Relaxed surfaces of PaPd2Sn (Fm-3m)

Miller indices refer to the conventional cell with roughly a = 6.8 Å. A slab's termination, or an adsorbate's site, needn't be the most stable one. Unless it was free, the lattice is the bulk crystal's, which may come from another functional.

A (110) slab (5 Pa, 10 Pd and 5 Sn atoms, net moment 3.7 μB), relaxed in r2SCAN with the first 4 atoms held:
20
Lattice="4.8351 0 0 0 6.8379 0 0 0 25.1703" pbc="T T F"
Pa 0 0 12.585
Pd 2.418 1.709 12.585
Sn 0 3.419 12.585
Pd 2.418 5.128 12.585
Sn 0 3.419 7.643
Pa 0 0 7.664
Pd 2.418 1.782 7.995
Pd 2.418 5.056 7.995
Pd 0 1.651 9.912
Pd 0 5.187 9.912
Sn 2.418 0 10.178
Pa 2.418 3.419 10.276
Pa 2.418 3.419 14.894
Sn 2.418 0 14.992
Pd 0 1.651 15.258
Pd 0 5.187 15.258
Pd 2.418 1.782 17.175
Pd 2.418 5.056 17.175
Pa 0 0 17.506
Sn 0 3.419 17.527

A (111) slab (6 Pa, 12 Pd and 6 Sn atoms, net moment 2 μB), relaxed in r2SCAN with the first 10 atoms held:
24
Lattice="4.8351 0 0 0 8.3747 0 0 0 27.3436" pbc="T T F"
Sn 2.418 1.396 11.698
Sn 0 5.583 11.698
Pd 0 0 12.685
Pd 2.418 4.187 12.685
Pa 0 2.792 13.672
Pa 2.418 6.979 13.672
Pd 2.418 1.396 14.659
Pd 0 5.583 14.659
Sn 0 0 15.646
Sn 2.418 4.187 15.646
Sn 0 2.85 8.009
Pd 2.418 1.591 8.854
Pd 0 5.489 9.018
Pa 0 8.373 9.62
Pa 2.418 4.212 9.745
Pd 2.418 7.115 10.27
Pd 0 2.55 10.833
Pd 0 3.034 16.511
Pd 2.418 6.843 17.074
Pa 2.418 1.371 17.599
Pa 0 5.585 17.723
Pd 0 0.094 18.326
Pd 2.418 3.992 18.489
Sn 0 2.733 19.334

A (331) slab (14 Pa, 28 Pd and 14 Sn atoms, net moment 6.2 μB), relaxed in r2SCAN with the first 22 atoms held:
56
Lattice="9.6703 0 0 2.4176 10.5379 0 0 0 26.4811" pbc="T T F"
Pd 2.418 9.429 11.28
Pd 7.253 9.429 11.28
Pa 4.835 7.765 11.672
Pa 9.67 7.765 11.672
Pd 2.418 6.101 12.064
Pd 7.253 6.101 12.064
Sn 4.835 4.437 12.456
Sn 9.67 4.437 12.456
Pd 2.418 2.773 12.848
Pd 7.253 2.773 12.848
Pa 4.835 1.109 13.241
Pa 9.67 1.109 13.241
Pd 4.835 9.983 13.633
Pd 9.67 9.983 13.633
Sn 2.418 8.319 14.025
Sn 7.253 8.319 14.025
Pd 4.835 6.656 14.417
Pd 9.67 6.656 14.417
Pa 2.418 4.992 14.809
Pa 7.253 4.992 14.809
Pd 4.835 3.328 15.201
Pd 9.67 3.328 15.201
Sn 4.745 3.031 7.836
Pd 6.895 1.409 8.536
Pd 2.331 1.79 8.643
Pa 6.948 10.386 8.65
Pa 0.052 0.019 8.674
Pd 4.803 5.546 8.941
Pd 4.799 8.326 8.944
Pd 9.591 9.055 9.138
Sn 7.334 7.179 9.307
Sn 2.266 7.253 9.292
Pd 9.646 5.475 9.875
Pa 7.045 4.043 9.99
Pd 9.439 2.551 10.107
Pa 2.579 4.099 10.123
Pd 4.933 2.224 10.615
Sn 2.373 0.57 11.02
Sn 7.327 0.598 11.007
Sn 2.462 1.649 15.461
Sn 7.178 1.621 15.474
Pd 11.99 10.532 15.866
Pa 4.674 8.657 16.358
Pd 7.484 10.205 16.374
Pa 9.878 8.714 16.491
Pd 7.277 7.282 16.606
Sn 4.987 5.503 17.19
Sn 9.589 5.578 17.174
Pd 7.332 3.701 17.343
Pd 2.454 4.43 17.537
Pd 2.45 7.211 17.54
Pd 2.505 0.428 17.838
Pa 4.784 2.2 17.808
Pa 9.975 2.37 17.831
Pd 7.611 0.809 17.945
Sn 2.508 9.726 18.645

A (100) slab (6 Pa, 12 Pd and 6 Sn atoms, net moment 4.8 μB), relaxed in r2SCAN with the first 12 atoms held:
24
Lattice="6.8379 0 0 0 6.8379 0 0 0 25.7569" pbc="T T F"
Pd 1.709 1.709 11.169
Pd 5.128 1.709 11.169
Pd 1.709 5.128 11.169
Pd 5.128 5.128 11.169
Sn 0 0 12.878
Pa 3.419 0 12.878
Pa 0 3.419 12.878
Sn 3.419 3.419 12.878
Pd 1.709 1.709 14.588
Pd 5.128 1.709 14.588
Pd 1.709 5.128 14.588
Pd 5.128 5.128 14.588
Pd 1.709 1.709 8.209
Pd 1.709 5.128 8.209
Sn 3.506 0 9.365
Sn 6.751 3.419 9.365
Pa 6.774 0 9.544
Pa 3.483 3.419 9.544
Pa 6.774 0 16.213
Pa 3.483 3.419 16.213
Sn 3.506 0 16.392
Sn 6.751 3.419 16.392
Pd 1.709 1.709 17.547
Pd 1.709 5.128 17.547

A (211) slab (8 Pa, 16 Pd and 8 Sn atoms, net moment 2.9 μB), relaxed in r2SCAN with the first 16 atoms held:
32
Lattice="4.8351 0 0 0 11.8436 0 0 0 25.2705" pbc="T T F"
Pd 0 0.987 10.542
Pa 0 3.948 10.542
Pd 0 6.909 10.542
Sn 0 9.87 10.542
Pa 2.418 0 11.937
Pd 2.418 2.961 11.937
Sn 2.418 5.922 11.937
Pd 2.418 8.883 11.937
Sn 0 1.974 13.333
Pd 0 4.935 13.333
Pa 0 7.896 13.333
Pd 0 10.857 13.333
Pd 2.418 0.987 14.729
Pa 2.418 3.948 14.729
Pd 2.418 6.909 14.729
Sn 2.418 9.87 14.729
Sn 0 5.881 7.735
Pa 0 11.711 7.982
Pd 0 3.059 8.1
Pd 0 8.719 8.089
Pd 2.418 4.715 8.229
Pd 2.418 10.368 8.918
Sn 2.418 1.912 8.989
Pa 2.418 7.513 9.107
Pa 0 0.383 16.163
Sn 0 5.984 16.282
Pd 0 9.371 16.352
Pd 0 3.181 17.041
Pd 2.418 4.837 17.171
Pd 2.418 11.021 17.181
Pa 2.418 8.029 17.289
Sn 2.418 2.015 17.535
